Relaxed structures: P21/c Pt5Se4(001) on Pn-3m Ag2O(110)

1 cell of Pt5Se4(001) on 1 of Ag2O(110), with [010] along [001]; the film is strained by +2.0% and +1.3% in the plane and −1.7% along its normal. The learned potential PET-MAD placed the film on the substrate, for up to three pairs of terminations. DFT then relaxed up to 6 Å on each side of the interface, with the rest of the substrate held and the rest of the film rigid, and the same atoms of each slab alone.

The interface (28 Ag, 14 O, 15 Pt and 12 Se atoms), relaxed in r2SCAN+rVV10:
69
Lattice="4.7286 0 0 0 6.6872 0 0 0 51.2" pbc="T T F"
Ag 2.149 0.013 6.888
O 0.094 0.017 7.558
O 2.53 3.36 7.645
Ag 3.848 1.828 7.834
Ag 3.861 4.883 7.822
Ag 1.35 3.36 9.304
Ag 1.008 0.007 9.468
O 2.38 0.013 11.035
Ag 3.593 1.687 11.006
O 0.085 3.356 10.951
Ag 3.591 5.024 11.013
Ag 1.182 0 12.687
Ag 1.182 3.344 12.687
O 0 0 14.359
Ag 3.546 1.672 14.359
O 2.364 3.344 14.359
Ag 3.546 5.015 14.359
Ag 1.182 0 16.031
Ag 1.182 3.344 16.031
O 2.364 0 17.703
Ag 3.546 1.672 17.703
O 0 3.344 17.703
Ag 3.546 5.015 17.703
Ag 1.182 0 19.375
Ag 1.182 3.344 19.375
O 0 0 21.046
Ag 3.546 1.672 21.046
O 2.364 3.344 21.046
Ag 3.546 5.015 21.046
Ag 1.182 0 22.718
Ag 1.182 3.344 22.718
Ag 3.632 1.68 24.349
Ag 3.616 4.959 24.339
O 2.481 6.668 24.292
O 0.127 3.327 24.495
Ag 1.044 6.575 25.76
Ag 0.889 3.268 26.431
O 4.273 6.562 27.161
Ag 3.204 1.651 27.402
Ag 3.12 4.883 27.597
O 2.018 3.213 28.195
Ag 1.04 0.101 28.683
Pt 1.3 2.595 30.138
Se 4.604 4.54 30.223
Se 2.795 0.628 30.459
Pt 2.932 3.739 31.882
Pt 1.299 5.985 31.913
Pt 4.511 1.561 31.981
Se 1.509 2.418 33.438
Se 4.269 5.092 33.424
Pt 2.856 0.391 33.773
Pt 0.491 3.692 35.428
Se 1.907 5.686 35.73
Se 3.834 1.687 35.808
Pt 0.546 0.389 37.315
Pt 2.107 2.604 37.289
Pt 3.665 4.815 37.273
Se 0.38 3.52 38.776
Se 2.306 6.21 38.858
Pt 3.717 1.517 39.156
Pt 1.35 4.869 40.811
Se 4.648 0.151 41.131
Se 2.725 2.846 41.133
Pt 4.52 3.783 42.617
Pt 1.254 1.517 42.659
Pt 2.912 5.971 42.688
Se 1.473 4.643 44.199
Se 4.29 0.683 44.313
Pt 2.883 2.655 44.3

The strained slab of P21/c Pt5Se4(001) alone (15 Pt and 12 Se atoms), relaxed in r2SCAN+rVV10:
27
Lattice="4.7286 0 0 0 6.6872 0 0 0 28" pbc="T T F"
Pt 1.34 2.598 6.952
Se 4.643 4.542 6.976
Se 2.739 0.62 7.107
Pt 2.937 3.721 8.633
Pt 1.298 5.959 8.602
Pt 4.433 1.483 8.672
Se 4.283 5.086 10.139
Se 1.473 2.387 10.16
Pt 2.853 0.367 10.478
Pt 0.491 3.727 12.136
Se 1.907 5.721 12.437
Se 3.833 1.723 12.516
Pt 0.545 0.424 14.023
Pt 2.107 2.639 13.997
Pt 3.664 4.851 13.981
Se 0.38 3.555 15.484
Se 2.305 6.246 15.566
Pt 3.717 1.553 15.864
Pt 1.35 4.905 17.519
Se 4.647 0.186 17.839
Se 2.725 2.881 17.84
Pt 4.52 3.819 19.325
Pt 1.253 1.552 19.366
Pt 2.911 6.006 19.396
Se 1.472 4.678 20.906
Se 4.29 0.718 21.021
Pt 2.882 2.69 21.007
